Relaxed point defects in SnNa2Cd3O6 (C2/m)

Each is one defect in a periodic cell, named by the atoms that it adds and removes. Nearby atoms may have rearranged, and its site needn't be the most stable one. Unless it was free, the lattice is the bulk crystal's, which may come from another functional.

One O vacancy (Cd18Na12O35Sn6), loosely relaxed in r2SCAN:
71
Lattice="0 -9.8716 0 8.6272 -4.9358 -0.0365 -3.8753 0 10.5761" pbc="T T T"
Na 2.876 -11.51 0
Sn 5.748 -9.876 -0.023
Na 8.619 -8.272 -0.037
Na 5.727 -6.589 -0.018
Sn 2.869 -4.94 0
Na 5.75 -3.302 -0.006
O 6.609 -11.369 1.248
O 4.051 -9.864 1.169
O 1.173 -4.952 1.197
O 6.935 -4.958 1.167
O 6.6 -8.384 1.256
O 3.711 -6.429 1.275
O 3.722 -3.45 1.264
O 0.848 -1.505 1.299
Cd 4.786 -11.559 2.616
Cd 7.647 -9.89 2.625
Cd 1.848 -9.712 2.554
Cd -0.813 -8.217 2.592
Cd 4.777 -8.184 2.63
Cd 1.846 -6.672 2.629
Cd 4.761 -4.937 2.636
Cd 1.901 -3.235 2.636
Cd -0.971 -1.704 2.671
O 5.894 -13.313 3.915
O 2.931 -11.309 3.927
O 2.994 -8.366 4.027
O 5.828 -6.425 3.986
O 0.078 -3.441 3.999
O -0.254 -9.893 4.111
O 5.51 -9.878 4.067
O 0.065 -6.392 4.063
O 2.618 -4.95 4.059
Sn 6.684 -14.794 5.243
Na 6.691 -11.509 5.242
Sn 3.806 -9.871 5.25
Na 3.813 -3.29 5.235
Na 0.942 -11.504 5.254
Na 0.938 -8.228 5.279
Na 6.687 -8.235 5.255
Na 3.811 -6.566 5.267
Sn 0.933 -4.924 5.278
O 4.994 -4.917 6.45
O 4.655 -11.368 6.535
O 2.112 -9.875 6.459
O -0.759 -4.914 6.503
O 1.794 -3.432 6.545
O -1.092 -8.371 6.577
O 4.671 -8.383 6.554
O 1.796 -6.414 6.573
O -1.093 -1.487 6.577
Cd 2.837 -11.555 7.892
Cd 0.004 -9.876 7.881
Cd -2.909 -8.191 7.94
Cd 2.841 -8.195 7.897
Cd -0.038 -6.615 7.915
Cd 5.726 -6.631 7.873
Cd -2.886 -4.944 7.913
Cd 2.835 -4.921 7.904
Cd -0.029 -3.245 7.938
O 3.894 -6.457 9.244
O 3.909 -13.332 9.292
O 1.02 -11.371 9.269
O 3.556 -9.88 9.343
O 1.02 -8.387 9.26
O -1.864 -6.445 9.303
O -1.863 -3.451 9.291
O -2.2 -9.861 9.419
O 0.689 -4.944 9.373
Na 4.718 -11.463 10.502
Na -0.927 -8.234 10.52
Sn 4.71 -5.026 10.514

One O vacancy (Cd18Na12O35Sn6, charge +1, atomic moments summing to 0.6 μB), loosely relaxed in r2SCAN:
71
Lattice="0 -9.8716 0 8.6272 -4.9358 -0.0365 -3.8753 0 10.5761" pbc="T T T"
Sn 0.011 -9.874 0.005
O 1.182 -4.935 1.177
O 6.949 -4.937 1.168
O 6.56 -11.358 1.28
O 0.868 -8.383 1.291
O 6.557 -8.388 1.275
O 3.73 -6.443 1.275
O 3.729 -3.426 1.271
O 0.867 -1.49 1.292
Cd 7.654 -13.118 2.604
Cd 7.651 -9.873 2.624
Cd 1.896 -6.616 2.628
Cd 7.652 -6.626 2.603
Cd 4.764 -4.937 2.625
Cd 1.897 -3.256 2.632
Cd 4.797 -11.609 2.653
Cd 4.801 -8.136 2.657
Cd 1.734 -9.871 2.773
O 2.973 -11.354 3.948
O 2.973 -8.391 3.945
O 5.836 -13.32 3.968
O 5.492 -9.876 4.014
O 0.084 -6.433 4.002
O 5.839 -6.427 3.975
O 0.08 -3.442 3.995
O -0.246 -9.875 4.095
O 2.63 -4.939 4.076
Sn 3.82 -9.872 5.256
Na 0.923 -8.223 5.303
Na -1.934 -6.573 5.294
Na 3.812 -6.567 5.268
Sn 0.94 -4.936 5.273
Sn 6.685 -4.936 5.261
Na -1.934 -3.298 5.295
Na 3.811 -3.306 5.269
Na 0.923 -1.65 5.302
O 4.666 -11.36 6.523
O 2.125 -9.869 6.451
O 4.666 -8.381 6.518
O -0.752 -4.933 6.469
O 4.995 -4.933 6.459
O -1.091 -8.382 6.565
O 1.797 -6.426 6.562
O 1.795 -3.443 6.554
O -1.089 -1.487 6.572
Cd 2.842 -11.572 7.877
Cd -0.043 -9.873 7.93
Cd -2.899 -8.188 7.936
Cd 2.845 -8.172 7.883
Cd -0.027 -6.611 7.913
Cd -2.898 -4.937 7.911
Cd 2.865 -4.936 7.905
Cd -0.025 -3.262 7.918
Cd -2.903 -1.686 7.931
O 3.913 -13.317 9.259
O 1.016 -11.363 9.295
O 3.591 -9.876 9.333
O 1.011 -8.39 9.293
O -1.847 -6.428 9.276
O 3.914 -6.433 9.264
O -1.85 -3.448 9.272
O -2.148 -9.875 9.415
O 0.692 -4.94 9.373
Sn 1.929 -9.874 10.517
Na -1.034 -8.17 10.536
Na 1.878 -6.564 10.55
Na 1.878 -3.313 10.55
Na -1.038 -1.704 10.535
Na -3.853 -6.579 10.558
Sn -1.002 -4.936 10.557
Na -3.855 -3.296 10.561

One O vacancy (Cd36Na24O71Sn12, charge +2), relaxed in r2SCAN:
143
Lattice="-4.7519 -4.9358 -10.5396 10.5649 4.9358 -5.3246 7.6892 -9.8716 -5.3124" pbc="T T T"
O 11.816 -9.876 -19.96
Cd 9.643 -9.865 -18.509
Cd 12.487 -8.164 -18.537
Cd 9.636 -6.624 -18.523
O 10.695 -8.388 -17.153
O 7.824 -6.433 -17.167
O 7.824 -3.456 -17.17
O 7.486 -9.891 -17.058
O 10.362 -4.923 -17.078
Na 5.736 -13.075 -15.893
Na 8.666 -11.495 -15.865
Sn 5.797 -9.859 -15.863
Sn 11.535 -9.872 -15.876
Na 8.674 -8.241 -15.875
Na 14.405 -8.212 -15.871
Na 5.806 -6.578 -15.878
Na 11.547 -6.568 -15.877
Sn 8.675 -4.95 -15.882
Na 5.798 -3.309 -15.873
Sn 5.816 0 -15.849
O 4.113 -9.87 -14.666
O 9.851 -9.887 -14.664
O 6.993 -4.936 -14.686
O 12.738 -4.922 -14.686
O 6.661 -11.396 -14.557
O 6.656 -8.388 -14.587
O 12.396 -8.388 -14.6
O 3.788 -6.433 -14.595
O 9.529 -6.422 -14.599
O 15.281 -6.421 -14.611
O 3.792 -3.447 -14.589
O 9.54 -3.413 -14.582
O 6.681 -1.485 -14.564
O 3.797 -13.32 -14.545
Cd 1.961 -6.667 -13.261
Cd 4.864 -4.945 -13.251
Cd 1.956 -3.211 -13.259
Cd 4.814 -11.539 -13.215
Cd 1.948 -9.874 -13.201
Cd 7.71 -9.843 -13.227
Cd 4.833 -8.18 -13.222
Cd 10.587 -8.183 -13.231
Cd 7.716 -6.621 -13.228
Cd 13.463 -6.63 -13.245
Cd 10.581 -4.961 -13.239
Cd 7.699 -3.261 -13.234
Cd 10.615 -1.809 -13.158
Cd 4.805 -1.717 -13.23
Cd 7.483 0.002 -13.051
O 2.996 -8.363 -11.857
O 8.772 -8.379 -11.864
O 5.9 -6.431 -11.873
O 11.645 -6.427 -11.881
O 2.815 -4.935 -11.851
O 5.89 -3.438 -11.872
O 11.654 -3.447 -11.9
O 8.776 -1.473 -11.932
O 3 -11.359 -11.846
O 5.546 -9.863 -11.77
O 0.132 -6.372 -11.754
O 14.19 -4.955 -11.787
O 8.433 -4.931 -11.788
O 2.996 -1.504 -11.846
O 5.541 -0.007 -11.768
O 0.13 -3.501 -11.748
Sn 1.191 -4.937 -10.704
Na 6.729 -11.482 -10.57
Sn 3.858 -9.867 -10.571
Sn 9.624 -9.853 -10.578
Na 0.98 -8.247 -10.562
Na 6.743 -8.231 -10.58
Na -1.948 -6.668 -10.588
Na 3.922 -6.597 -10.59
Na 9.607 -6.564 -10.589
Na 15.388 -6.574 -10.631
Sn 6.735 -4.936 -10.59
Sn 12.497 -4.948 -10.6
Na 3.914 -3.274 -10.586
Na 9.604 -3.313 -10.589
Na 15.372 -3.307 -10.619
Na 6.723 -1.654 -10.559
Na 12.498 -1.642 -10.603
Sn 9.618 0.003 -10.614
O 7.935 -9.869 -9.385
O 5.027 -4.933 -9.389
O 10.803 -4.927 -9.42
O 10.468 -1.485 -9.359
O 7.922 0.002 -9.432
O 10.47 1.486 -9.353
O 4.712 -8.375 -9.287
O 10.476 -8.369 -9.287
O 1.706 -6.362 -9.294
O 7.585 -6.42 -9.301
O 13.344 -6.446 -9.304
O 1.704 -3.513 -9.291
O 13.345 -3.453 -9.331
O 7.582 -3.441 -9.309
O 4.701 -1.494 -9.29
Cd 11.498 -6.602 -7.982
Cd 8.638 -4.928 -7.958
Cd 11.524 -3.25 -7.969
Cd 8.644 -1.686 -7.968
Cd 11.499 -0.009 -7.967
Cd 8.648 1.684 -7.966
Cd 5.781 -9.873 -7.934
Cd 2.937 -8.224 -7.896
Cd 8.641 -8.181 -7.945
Cd 5.772 -6.616 -7.944
Cd 2.873 -4.936 -7.913
Cd 5.769 -3.253 -7.938
Cd 2.932 -1.651 -7.888
Cd 5.778 0.003 -7.943
Cd 0.047 -3.122 -7.831
O 6.843 -8.387 -6.579
O 3.933 -6.435 -6.596
O 9.695 -6.416 -6.605
O 0.718 -4.932 -6.569
O -1.793 -3.454 -6.602
O 3.929 -3.44 -6.589
O 9.702 -3.442 -6.617
O 1.085 -1.483 -6.561
O 6.82 -1.488 -6.594
O 6.831 1.488 -6.588
O 9.73 3.449 -6.6
O 6.475 -4.934 -6.492
O 3.622 0.012 -6.458
O 9.373 -0.002 -6.537
Na 7.665 -6.561 -5.305
Sn 4.791 -4.94 -5.304
Na 1.929 -3.293 -5.275
Na 7.679 -3.306 -5.324
Na 4.807 -1.629 -5.295
Sn 7.686 -0.005 -5.319
Na 4.805 1.635 -5.295
O 3.099 -4.943 -4.12
O 5.992 -0.002 -4.08
O 5.643 -6.425 -4.017
O 5.641 -3.437 -4.009
O 2.784 -1.49 -3.988
Cd 3.809 -3.272 -2.681
Cd 0.96 -1.681 -2.639
Cd 3.826 0.001 -2.639
O 1.734 0.003 -1.144

One O vacancy (Cd18Na12O35Sn6, charge +2), loosely relaxed in HSE06:
71
Lattice="0 -9.8716 0 8.6272 -4.9358 -0.0365 -3.8753 0 10.5761" pbc="T T T"
Sn 0.002 -9.872 0.008
O 6.439 -11.273 1.249
O 6.426 -8.471 1.245
O 1.203 -4.932 1.157
O 6.962 -4.935 1.176
O 0.851 -8.394 1.308
O 3.728 -6.441 1.293
O 3.726 -3.426 1.287
O 0.852 -1.474 1.312
Cd 7.597 -9.871 2.649
Cd 1.889 -6.596 2.626
Cd 4.786 -4.936 2.616
Cd 1.893 -3.273 2.631
Cd 4.805 -11.679 2.721
Cd -0.961 -8.196 2.663
Cd 4.806 -8.065 2.729
Cd -0.962 -1.671 2.662
Cd 1.701 -9.869 2.807
O 2.978 -11.338 3.932
O 2.976 -8.406 3.928
O 5.861 -13.337 3.961
O 5.464 -9.875 3.974
O 0.075 -6.422 3.97
O 5.865 -6.41 3.968
O 0.072 -3.453 3.963
O -0.251 -9.873 4.122
O 2.604 -4.938 4.088
Sn -1.932 -9.87 5.318
Sn 3.819 -9.87 5.252
Na 0.922 -8.213 5.306
Na -1.934 -6.578 5.299
Na 3.807 -6.549 5.277
Sn 0.931 -4.936 5.265
Na -1.934 -3.293 5.301
Na 3.808 -3.323 5.277
Na 0.919 -1.658 5.305
O -0.744 -4.933 6.437
O 4.664 -11.347 6.502
O 2.138 -9.87 6.453
O 4.663 -8.391 6.499
O 5.017 -4.933 6.457
O -1.091 -8.389 6.593
O 1.777 -6.42 6.581
O 1.774 -3.446 6.573
O -1.089 -1.478 6.599
Cd 2.85 -11.59 7.834
Cd 2.852 -8.154 7.84
Cd -0.04 -9.872 7.933
Cd 5.732 -9.872 7.859
Cd -2.902 -8.201 7.937
Cd -0.045 -6.59 7.893
Cd 2.842 -4.936 7.92
Cd -0.042 -3.283 7.898
Cd -2.905 -1.672 7.932
O 3.918 -13.323 9.252
O 3.703 -9.875 9.253
O 1.04 -8.457 9.345
O -1.825 -6.417 9.259
O 3.92 -6.426 9.258
O -1.828 -3.46 9.255
O 1.045 -11.295 9.351
O -2.157 -9.875 9.445
O 0.681 -4.938 9.376
Sn 2.09 -9.873 10.394
Na -1.053 -8.144 10.524
Na 1.873 -6.564 10.547
Na 1.874 -3.312 10.549
Na -1.055 -1.729 10.521
Na -3.82 -6.595 10.558
Sn -0.994 -4.937 10.551
Na -3.819 -3.277 10.559

One O vacancy (Cd18Na12O35Sn6, charge +1, atomic moments summing to 0.6 μB), relaxed in HSE06:
71
Lattice="0 -9.8716 0 8.6272 -4.9358 -0.0365 -3.8753 0 10.5761" pbc="T T T"
Sn 0.013 -9.874 0.007
O 1.198 -4.935 1.171
O 6.964 -4.937 1.162
O 6.536 -11.341 1.286
O 0.859 -8.394 1.304
O 6.532 -8.404 1.281
O 3.724 -6.435 1.285
O 3.723 -3.434 1.28
O 0.859 -1.477 1.305
Cd 7.65 -13.124 2.603
Cd 7.649 -9.873 2.627
Cd 1.896 -6.607 2.627
Cd 7.649 -6.619 2.603
Cd 4.768 -4.937 2.624
Cd 1.898 -3.265 2.63
Cd 4.798 -11.618 2.669
Cd 4.801 -8.128 2.673
Cd 1.728 -9.871 2.783
O 2.982 -11.344 3.942
O 2.982 -8.402 3.938
O 5.847 -13.334 3.961
O 5.479 -9.876 4.017
O 0.093 -6.421 3.988
O 5.849 -6.415 3.967
O 0.09 -3.455 3.98
O -0.254 -9.874 4.1
O 2.616 -4.938 4.081
Sn 3.82 -9.872 5.257
Na 0.923 -8.215 5.304
Na -1.931 -6.575 5.293
Na 3.809 -6.564 5.272
Sn 0.94 -4.936 5.272
Na -1.931 -3.298 5.294
Na 3.81 -3.308 5.273
Na 0.922 -1.657 5.301
Sn -1.94 0 5.299
O 2.137 -9.869 6.442
O 4.659 -11.347 6.532
O 4.658 -8.394 6.527
O -0.738 -4.934 6.459
O 5.012 -4.934 6.454
O -1.099 -8.393 6.575
O 1.786 -6.413 6.574
O 1.784 -3.456 6.566
O -1.098 -1.477 6.581
Cd 2.842 -11.567 7.874
Cd -0.048 -9.873 7.925
Cd -2.9 -8.197 7.937
Cd 2.844 -8.177 7.879
Cd -0.031 -6.602 7.912
Cd -2.898 -4.937 7.912
Cd 2.862 -4.936 7.906
Cd -0.028 -3.272 7.916
Cd -2.903 -1.677 7.933
O 3.924 -13.329 9.253
O 1.025 -11.346 9.285
O 3.591 -9.875 9.324
O 1.02 -8.406 9.283
O -1.842 -6.414 9.267
O 3.925 -6.421 9.257
O -1.843 -3.464 9.262
O -2.158 -9.875 9.424
O 0.675 -4.939 9.378
Sn 1.952 -9.874 10.493
Na -1.037 -8.167 10.534
Na 1.877 -6.562 10.546
Na 1.878 -3.314 10.546
Na -1.04 -1.707 10.533
Na -3.857 -6.579 10.565
Sn -1.001 -4.937 10.558
Na -3.858 -3.295 10.568

One O vacancy (Cd18Na12O35Sn6), relaxed in HSE06:
71
Lattice="0 -9.8716 0 8.6272 -4.9358 -0.0365 -3.8753 0 10.5761" pbc="T T T"
Na 8.602 -11.498 -0.037
Sn 0.023 -9.875 0.004
Sn 5.649 -9.873 0.03
Na 8.602 -8.248 -0.034
O 1.201 -4.936 1.176
O 6.973 -4.937 1.15
O 0.886 -8.401 1.294
O 3.724 -6.431 1.274
O 3.723 -3.439 1.27
O 0.885 -1.472 1.294
O 6.635 -11.427 1.357
O 6.632 -8.318 1.354
Cd 7.645 -13.118 2.591
Cd 4.806 -11.571 2.626
Cd 4.811 -8.17 2.634
Cd 1.904 -6.616 2.625
Cd 7.645 -6.627 2.59
Cd -0.936 -4.937 2.638
Cd 4.765 -4.937 2.625
Cd 1.906 -3.257 2.627
Cd 1.745 -9.872 2.77
O 2.993 -11.344 3.938
O 2.993 -8.401 3.936
O 5.832 -13.338 3.969
O 0.118 -6.415 4.004
O 5.833 -6.41 3.976
O 0.114 -3.459 3.997
O -0.255 -9.874 4.083
O 5.482 -9.876 4.055
O 2.633 -4.938 4.063
Sn 3.818 -9.872 5.263
Na 0.926 -8.213 5.302
Na -1.925 -6.574 5.28
Na 3.812 -6.572 5.269
Sn 0.958 -4.936 5.277
Sn 6.675 -4.936 5.251
Na -1.924 -3.299 5.283
Na 3.813 -3.3 5.268
Na 0.925 -1.658 5.3
O 2.135 -9.869 6.426
O -0.733 -4.934 6.474
O 5.002 -4.934 6.46
O 1.803 -3.466 6.548
O 4.649 -11.345 6.556
O -1.111 -8.395 6.554
O 4.649 -8.396 6.552
O 1.805 -6.403 6.557
O -1.11 -1.475 6.56
Cd 2.835 -11.538 7.915
Cd -0.044 -9.873 7.91
Cd -2.896 -8.193 7.934
Cd 2.837 -8.206 7.921
Cd -0.013 -6.61 7.919
Cd -2.874 -4.937 7.896
Cd 2.876 -4.935 7.895
Cd -0.011 -3.264 7.923
Cd -2.9 -1.681 7.929
O 0.979 -11.425 9.194
O 0.975 -8.327 9.194
O 3.933 -13.332 9.253
O -1.865 -6.407 9.271
O 3.933 -6.418 9.255
O -1.866 -3.47 9.266
O -2.159 -9.874 9.405
O 3.444 -9.875 9.424
O 0.673 -4.94 9.384
Na -1.026 -8.174 10.524
Na 1.887 -6.57 10.544
Na 1.888 -3.305 10.543
Na -1.029 -1.7 10.522
Sn -1.005 -4.937 10.555
